Relaxed structures: amorphous Ti73Pb27 oxide

A learned potential made each cell by melting and quenching, and DFT then relaxed it at 0 K.

A cell of the glass, with its volume free (O64Pb10Ti27), relaxed in r2SCAN+rVV10:
101
Lattice="11.0518 0 0 0 11.0518 0 0 0 11.0518" pbc="T T T"
O 1.088 3.635 0.053
O 5.789 5.058 0.124
Ti 7.469 9.957 0.087
O 5.777 2.591 0.447
O 2.61 5.853 0.423
O 3.039 9.176 0.575
Ti 2.772 3.97 0.722
Ti 7.681 1.954 0.815
O 6.607 8.618 0.811
Ti 4.409 6.329 0.894
O 9.107 10.283 0.859
Pb 0.606 1.667 1.235
Ti 4.501 1.327 1.305
O 6.642 0.262 1.371
O 7.749 3.724 1.445
O 8.516 6.919 1.475
O 2.899 2.223 1.595
Pb 9.754 5.085 1.846
Ti 6.01 4.101 2.022
O 4.115 4.533 1.963
O 6.009 6.15 2.296
O 3.695 7.195 2.335
O 8.812 1.44 2.384
Ti 3.655 9.031 2.392
O 4.338 10.886 2.455
Ti 7.279 7.541 2.716
O 5.519 2.244 2.808
Ti 9.312 10.627 2.784
O 11.007 10.259 2.936
O 7.871 9.486 3.107
Ti 6.18 10.433 3.068
O 0.168 2.772 3.154
O 5.445 8.79 3.31
O 2.436 9.115 3.636
O 8.922 4.066 3.708
O 1.567 5.215 3.779
Ti 9.346 2.387 3.99
O 6.22 4.216 3.959
O 8.108 6.944 4.111
Pb 4.134 5.656 4.182
Pb 1.492 10.999 4.517
O 6.339 0.305 4.634
O 9.245 0.347 4.589
Ti 6.041 2.452 4.596
Ti 0.863 3.834 4.63
Pb 0.686 7.391 4.597
O 7.76 2.314 5.229
O 2.375 2.883 5.227
O 10.477 2.548 5.476
Pb 7.943 5.203 5.498
O 10.665 5.176 5.464
O 5.755 6.244 5.778
Ti 8.076 0.371 6.04
O 4.97 2.88 5.986
O 1.393 9.333 6.095
O 8.585 9.727 6.548
Pb 4.907 9.905 6.49
O 1.436 6.509 6.598
Ti 3.329 2.655 6.752
O 3.612 0.715 6.91
O 6.532 0.313 7.206
O 0.852 3.628 7.214
Ti 10.781 5.427 7.249
O 0.319 0.605 7.256
Ti 10.567 2.278 7.278
Ti 5.675 6.587 7.469
O 9.679 6.875 7.492
O 8.75 1.409 7.584
O 4.013 7.341 7.569
O 3.128 4.466 7.693
Ti 0.967 10.002 7.693
O 9.507 4.079 7.798
O 7.06 7.737 7.754
Ti 2.559 6.249 7.925
Ti 8.77 8.492 7.86
O 10.61 9.156 8.411
O 5.764 5.06 8.516
Ti 6.944 1.482 8.568
O 2.496 2.081 8.559
O 5.197 2.086 8.771
O 4.647 9.947 8.873
Ti 3.642 0.553 8.952
O 0.975 5.447 8.953
Ti 1.574 3.551 9.09
O 2.177 10.406 9.087
O 10.944 2.559 9.203
O 2.163 7.719 9.242
O 7.402 3.207 9.411
Ti 9.264 3.6 9.615
O 8.277 9.214 9.575
Pb 9.99 0.023 9.816
Ti 5.49 3.785 9.757
Ti 3.539 8.779 9.931
O 7.381 0.626 10.093
O 3.563 3.75 10.19
O 4.656 7.381 10.436
O 9.446 5.106 10.451
Pb 7.453 6.702 10.478
O 3.995 0.687 10.743
Pb 0.726 6.902 10.728
O 9.274 2.214 11.012

A cell of the glass, with its volume free (O64Pb10Ti27), relaxed in r2SCAN+rVV10:
101
Lattice="11.061 0 0 0 11.061 0 0 0 11.061" pbc="T T T"
O 7.432 5.524 0.046
O 6.689 3.042 0.196
O 1.049 8.483 0.269
O 7.781 9.047 0.254
O 0.663 6.028 0.437
Pb 0.75 10.736 0.392
Ti 8.402 3.718 0.773
O 4.744 4.704 0.801
O 9.245 2.077 0.896
O 0.543 3.2 1.226
O 3.215 6.951 1.303
Pb 5.47 8.168 1.255
O 4.958 10.471 1.359
Pb 7.738 0.297 1.523
Ti 1.428 7.3 1.637
Ti 5.6 3.544 1.922
O 2.419 0.328 2.25
O 5.217 1.823 2.286
O 9.549 4.253 2.258
Pb 2.484 4.16 2.387
O 7.226 4.176 2.401
O 9.327 9.773 2.446
Ti 10.45 2.565 2.597
Pb 8.58 7.519 2.623
Ti 4.165 0.388 2.788
O 0.853 8.464 2.912
O 10.938 0.68 3.006
O 1.072 5.94 3.048
O 8.565 1.857 3.282
O 1.099 2.816 3.586
O 4.812 4.135 3.59
Ti 1.517 0.883 3.921
Ti 8.474 4.13 3.894
O 6.7 8.358 3.859
Ti 10.348 9.919 3.903
O 4.093 9.942 4.001
O 6.417 0.183 4.253
O 3.383 1.479 4.278
O 8.363 5.787 4.443
Ti 0.624 7.102 4.378
O 10.06 8.067 4.474
O 10.053 3.357 4.557
O 1.196 10.297 4.725
Ti 7.813 1.214 4.793
Ti 5.8 9.486 4.852
O 7.197 3.199 5.029
O 9.127 10.827 4.989
Ti 5.49 3.905 5.244
O 2.161 7.663 5.183
Ti 0.701 3.507 5.447
Ti 2.922 9.408 5.555
O 2.63 3.877 5.743
O 0.49 5.584 5.651
O 1.264 1.707 5.763
O 4.485 8.544 5.984
Ti 3.189 2.001 6.092
O 5.422 5.479 6.082
Pb 7.48 6.827 6.265
O 3.367 0.055 6.44
O 4.958 2.548 6.398
O 6.827 9.564 6.459
O 7.991 1.158 6.699
Pb 3.18 6.051 6.681
O 9.67 9.09 6.821
Ti 8.335 10.384 6.961
O 10.985 3.594 7.13
O 1.996 9.306 7.299
Ti 10.836 5.533 7.433
O 9.092 5.698 7.629
Ti 0.099 9.204 7.758
O 0.386 0.129 7.938
O 0.356 7.346 7.868
Ti 2.205 0.028 8.019
O 2.829 1.853 8.057
Pb 6.249 1.935 8.35
Pb 10.151 2.034 8.549
Pb 5.287 8.411 8.552
O 7.084 4.533 8.806
O 8.256 10.291 8.784
O 7.493 7.476 8.993
O 0.452 5.292 9.107
O 5.213 11.034 9.218
O 4.604 3.479 9.293
O 10.637 9.16 9.506
Ti 8.371 5.764 9.551
O 2.385 6.981 9.554
O 0.93 2.617 9.76
Ti 2.961 2.7 9.776
O 4.958 6.218 9.807
Ti 8.624 8.719 9.82
O 2.431 10.604 9.775
Ti 0.499 7.251 9.905
Ti 5.879 4.561 10.19
O 9.64 7.042 10.211
O 9.552 4.245 10.378
O 4.364 8.873 10.534
O 2.465 4.37 10.646
Ti 4.192 10.741 10.604
Ti 0.454 4.173 10.701
Ti 3.37 6.045 10.698
O 3.52 1.55 10.968

A cell of the glass, with its volume free (O64Pb10Ti27), relaxed in r2SCAN+rVV10:
101
Lattice="10.9654 0 0 0 10.9654 0 0 0 10.9654" pbc="T T T"
O 10.521 4.245 0.018
O 1.782 5.544 0.201
Pb 7.825 4.345 0.356
O 4.601 5.197 0.404
Ti 6.525 10.16 0.436
Ti 10.848 5.913 0.651
O 9.019 6.66 0.787
O 8.287 9.561 0.817
Ti 3.997 3.273 0.968
O 3.972 7.451 1.419
O 2.283 10.952 1.366
O 2.072 3.158 1.496
O 10.498 8.698 1.484
O 4.531 1.678 1.638
Ti 1.192 1.363 1.688
O 5.311 10.147 1.876
O 10.44 0.655 2.016
O 8.332 2.743 1.98
Ti 5.148 5.77 2.124
O 6.434 7.436 2.091
O 0.125 5.914 2.436
O 6.682 4.876 2.471
Ti 3.734 0.22 2.588
O 4.19 4.174 2.641
Ti 9.544 9.826 2.577
Ti 5.081 8.449 2.743
Pb 1.443 8.141 2.82
Ti 9.27 1.844 3.104
Pb 8.419 6.515 3.059
O 8.275 0.205 3.323
O 2.228 1.415 3.408
O 3.426 9.381 3.356
O 10.873 2.906 3.53
Pb 1.714 4.476 3.453
Pb 6.022 2.83 3.626
O 4.529 6.658 3.698
O 8.489 8.751 3.701
O 0.004 9.689 3.89
O 4.269 0.529 4.365
O 5.813 9.221 4.368
O 8.864 2.309 4.93
Ti 7.531 9.948 4.854
Ti 2.465 1.289 5.246
O 5.535 4.38 5.22
O 1.061 7.495 5.314
Ti 4.097 9.723 5.265
Ti 4.665 5.976 5.442
O 0.461 1.062 5.482
Ti 10.666 2.938 5.459
O 6.834 0.647 5.632
Ti 0.275 10.227 5.629
O 2.239 10.36 5.594
O 10.477 4.795 5.733
O 1.69 3.116 5.765
O 3.831 7.99 5.793
O 9.25 10.584 5.797
O 3.994 2.173 6.089
Ti 10.689 6.572 6.25
O 6.046 6.656 6.322
O 3.069 5.645 6.388
O 7.378 9.148 6.546
O 9.194 7.36 6.628
Ti 8.462 1.289 6.677
Pb 7.29 4.828 6.654
Ti 2.367 7.317 6.709
Ti 5.395 1.212 6.802
O 4.677 10.421 6.868
O 9.872 2.461 7.16
O 10.872 9.344 7.281
O 6.965 2.322 7.403
Ti 2.603 3.124 7.487
Ti 8.943 9.285 7.509
O 0.779 6.708 7.748
O 2.333 1.431 7.801
O 4.267 3.859 7.977
O 2.403 8.667 8.004
O 8.555 0.142 8.157
Pb 6.024 7.923 8.309
O 5.208 1.133 8.647
Pb 9.904 4.336 8.552
O 1.185 3.792 8.683
O 6.501 5.324 8.829
Ti 0.843 8.316 9.067
O 8.389 8.458 9.135
Pb 3.369 10.712 9.132
O 3.957 6.43 9.243
Ti 6.671 2.042 9.435
Ti 4.889 4.759 9.38
O 8.4 2.784 9.581
O 10.683 9.528 9.889
O 10.728 7.049 10.049
O 3.217 3.325 10.232
O 5.563 9.438 10.179
Pb 9.594 0.791 10.305
O 5.757 3.214 10.496
Ti 1.411 3.553 10.539
O 2.086 8.192 10.473
O 7.026 0.8 10.738
O 0.82 1.802 10.833
Ti 9.415 8.327 10.755
Ti 3.149 6.791 10.852
